Relaxed crystal structures

SrCaFe(PO4)2 (P-1), relaxed in r2SCAN+U:
{"group": "P-1", "cell": {"a": 5.628, "b": 6.865, "c": 9.484, "alpha": 109.29, "beta": 101.31, "gamma": 98.47}, "sites": [["Sr", "2i", 0.2335, 0.1927, 0.4379], ["Ca", "2i", 0.4858, 0.5825, 0.8378], ["Fe", "2i", 0.1296, 0.8404, 0.0582], ["P", "2i", 0.1164, 0.5842, 0.2814], ["P", "2i", 0.3398, 0.0361, 0.797], ["O", "2i", 0.0791, 0.4165, 0.1155], ["O", "2i", 0.1104, 0.4573, 0.658], ["O", "2i", 0.1279, 0.963, 0.8651], ["O", "2i", 0.159, 0.8033, 0.2701], ["O", "2i", 0.2383, 0.001, 0.628], ["O", "2i", 0.353, 0.5547, 0.3786], ["O", "2i", 0.4534, 0.0907, 0.1864], ["O", "2i", 0.4705, 0.271, 0.8999]]}

SrFeP2O7 (P21/c), relaxed in r2SCAN+U:
{"group": "P2_1/n", "cell": {"a": 5.379, "b": 8.263, "c": 12.731, "beta": 89.64}, "sites": [["Sr", "4e", 0.2862, 0.3389, 0.2782], ["Fe", "4e", 0.8208, 0.1498, 0.1054], ["P", "4e", 0.7485, 0.5366, 0.1644], ["P", "4e", 0.3132, 0.1995, 0.9812], ["O", "4e", 0.6754, 0.3602, 0.151], ["O", "4e", 0.0086, 0.5601, 0.2057], ["O", "4e", 0.9498, 0.1198, 0.2682], ["O", "4e", 0.7376, 0.6144, 0.0489], ["O", "4e", 0.1654, 0.0976, 0.9023], ["O", "4e", 0.2093, 0.1839, 0.0922], ["O", "4e", 0.5911, 0.1686, 0.9703]]}

SrLaFeTaO6 (Pc), relaxed in r2SCAN+U:
{"group": "Pn", "cell": {"a": 5.692, "b": 5.794, "c": 7.893, "beta": 89.55}, "sites": [["Sr", "2a", 0.996, 0.7883, 0.25], ["La", "2a", 0.0151, 0.7011, 0.7532], ["Fe", "2a", 0.0041, 0.248, 0.0015], ["Ta", "2a", 0.5038, 0.7541, 0.0006], ["O", "2a", 0.0949, 0.2314, 0.2545], ["O", "2a", 0.9324, 0.2717, 0.7456], ["O", "2a", 0.6928, 0.0364, 0.0441], ["O", "2a", 0.3019, 0.4791, 0.959], ["O", "2a", 0.2212, 0.9434, 0.954], ["O", "2a", 0.778, 0.5489, 0.0374]]}

Sr2FeWO6 (P21/c), relaxed in r2SCAN:
{"group": "P2_1/n", "cell": {"a": 5.611, "b": 5.586, "c": 7.894, "beta": 90.03}, "sites": [["Sr", "4e", 0.9985, 0.0085, 0.2497], ["Fe", "2c", 0, 0.5, 0], ["W", "2b", 0.5, 0, 0], ["O", "4e", 0.0419, 0.4977, 0.257], ["O", "4e", 0.7285, 0.2572, 0.0215], ["O", "4e", 0.2439, 0.2295, 0.9785]]}

BaSrFeWO6 (Cm), relaxed in r2SCAN+U:
{"group": "Cm", "cell": {"a": 9.799, "b": 5.763, "c": 5.784, "beta": 126.15}, "sites": [["Ba", "2a", 0, 0, 0], ["Sr", "2a", 0.4994, 0, 0.5015], ["Fe", "2a", 0.7489, 0, 0.2484], ["W", "2a", 0.2497, 0, 0.7493], ["O", "2a", 0.0073, 0, 0.4795], ["O", "2a", 0.4919, 0, 0.0374], ["O", "4b", 0.2311, 0.2402, 0.9601], ["O", "4b", 0.2692, 0.2304, 0.5307]]}

SrAcFeTaO6 (Pc), relaxed in r2SCAN+U:
{"group": "Pn", "cell": {"a": 5.78, "b": 5.785, "c": 7.962, "beta": 89.81}, "sites": [["Sr", "2a", 0.996, 0.7811, 0.25], ["Ac", "2a", 0.0079, 0.7194, 0.7523], ["Fe", "2a", 0.0013, 0.25, 0.001], ["Ta", "2a", 0.5015, 0.7528, 0.0013], ["O", "2a", 0.0719, 0.238, 0.2555], ["O", "2a", 0.9341, 0.2603, 0.7459], ["O", "2a", 0.7065, 0.0236, 0.0358], ["O", "2a", 0.2952, 0.4817, 0.9648], ["O", "2a", 0.2324, 0.9582, 0.9638], ["O", "2a", 0.7691, 0.5429, 0.037]]}

Sr2FeSi2O7 (P-421m), relaxed in r2SCAN+U:
{"group": "P-42_1m", "cell": {"a": 8.137, "c": 5.119}, "sites": [["Sr", "4e", 0.3335, 0.1665, 0.5074], ["Fe", "2a", 0, 0, 0], ["Si", "4e", 0.1363, 0.3637, 0.9485], ["O", "2c", 0.5, 0, 0.1611], ["O", "4e", 0.1376, 0.3624, 0.2613], ["O", "8f", 0.0793, 0.1951, 0.8037]]}

SrAcFePaO6 (Pc), relaxed in r2SCAN+U:
{"group": "Pn", "cell": {"a": 5.938, "b": 6.086, "c": 8.239, "beta": 89.46}, "sites": [["Sr", "2a", 0.989, 0.7952, 0.25], ["Ac", "2a", 0.0112, 0.6977, 0.7507], ["Fe", "2a", -0.0008, 0.2484, 0], ["Pa", "2a", 0.4989, 0.7568, 0.0001], ["O", "2a", 0.096, 0.2202, 0.2421], ["O", "2a", 0.9096, 0.2789, 0.7571], ["O", "2a", 0.6948, 0.0498, 0.0478], ["O", "2a", 0.298, 0.4655, 0.9514], ["O", "2a", 0.202, 0.9478, 0.95], ["O", "2a", 0.7899, 0.5541, 0.0459]]}

SrAcFeTaO6 (P21), relaxed in r2SCAN+U:
{"group": "P2_1", "cell": {"a": 5.789, "b": 5.781, "c": 7.967, "beta": 89.9}, "sites": [["Sr", "2a", 0.7418, 0.031, -0.0019], ["Ac", "2a", 0.7536, 0.9756, 0.5], ["Fe", "2a", 0.75, 0.502, 0.7531], ["Ta", "2a", 0.2497, 0.0023, 0.7589], ["O", "2a", 0.822, 0.4894, 0.0041], ["O", "2a", 0.6832, 0.5117, 0.496], ["O", "2a", 0.4538, 0.2735, 0.7807], ["O", "2a", 0.0377, 0.7377, 0.7083], ["O", "2a", 0.9849, 0.2141, 0.7079], ["O", "2a", 0.515, 0.7928, 0.7814]]}

SrAcFeTaO6 (P-1), relaxed in r2SCAN+U:
{"group": "P-1", "cell": {"a": 5.784, "b": 5.767, "c": 7.985, "alpha": 90.32, "beta": 89.78, "gamma": 90.18}, "sites": [["Sr", "2i", 0.9945, 0.0274, 0.2488], ["Ac", "2i", 0.5063, 0.5282, 0.251], ["Fe", "1c", 0, 0.5, 0], ["Fe", "1f", 0.5, 0, 0.5], ["Ta", "1d", 0.5, 0, 0], ["Ta", "1g", 0, 0.5, 0.5], ["O", "2i", 0.068, 0.4824, 0.2552], ["O", "2i", 0.4315, 0.999, 0.2446], ["O", "2i", 0.7045, 0.2754, 0.0297], ["O", "2i", 0.7886, 0.7641, 0.4602], ["O", "2i", 0.2388, 0.2133, 0.9589], ["O", "2i", 0.2713, 0.7074, 0.5321]]}

SrAcFeTaO6 (P-1), relaxed in r2SCAN+U:
{"group": "P-1", "cell": {"a": 8.188, "b": 8.175, "c": 7.964, "alpha": 90.1, "beta": 89.86, "gamma": 90}, "sites": [["Sr", "2i", 0.0112, 0.0206, 0.2488], ["Sr", "2i", 0.0184, 0.5137, 0.2512], ["Ac", "2i", 0.516, 0.0099, 0.2509], ["Ac", "2i", 0.5114, 0.515, 0.2492], ["Fe", "2i", 0.2459, 0.2513, 0.0003], ["Fe", "2i", 0.2456, 0.7506, 0.4998], ["Ta", "2i", 0.241, 0.7518, 0.0013], ["Ta", "2i", 0.2412, 0.2508, 0.5003], ["O", "2i", 0.2844, 0.2163, 0.2551], ["O", "2i", 0.7748, 0.7073, 0.2549], ["O", "2i", 0.7057, 0.2748, 0.245], ["O", "2i", 0.2147, 0.782, 0.245], ["O", "2i", 0.489, 0.7813, 0.035], ["O", "2i", 0.9887, 0.2824, 0.0367], ["O", "2i", 0.7768, 0.9868, 0.4635], ["O", "2i", 0.2867, 0.4898, 0.4682], ["O", "2i", 0.2258, 0.9895, 0.9615], ["O", "2i", 0.7159, 0.4862, 0.967], ["O", "2i", 0.4884, 0.2222, 0.5364], ["O", "2i", 0.9888, 0.7191, 0.5378]]}

SrAcFeTaO6 (P1), relaxed in r2SCAN+U:
{"group": "P1", "cell": {"a": 5.663, "b": 5.673, "c": 5.72, "alpha": 91.63, "beta": 119.46, "gamma": 118.2}, "sites": [["Sr", "1a", 0, 0, 0], ["Fe", "1a", 0.5051, 0.2546, 0.7496], ["Ac", "1a", 0.0142, 0.5102, 0.5007], ["Ta", "1a", 0.506, 0.7545, 0.2498], ["O", "1a", 0.0269, 0.5477, 0.0597], ["O", "1a", 0.4384, 0.4391, 0.0093], ["O", "1a", 0.4796, 0.9421, 0.9587], ["O", "1a", 0.5282, 0.5668, 0.5398], ["O", "1a", 0.5752, 0.0742, 0.4906], ["O", "1a", 0.9847, 0.9618, 0.4435]]}
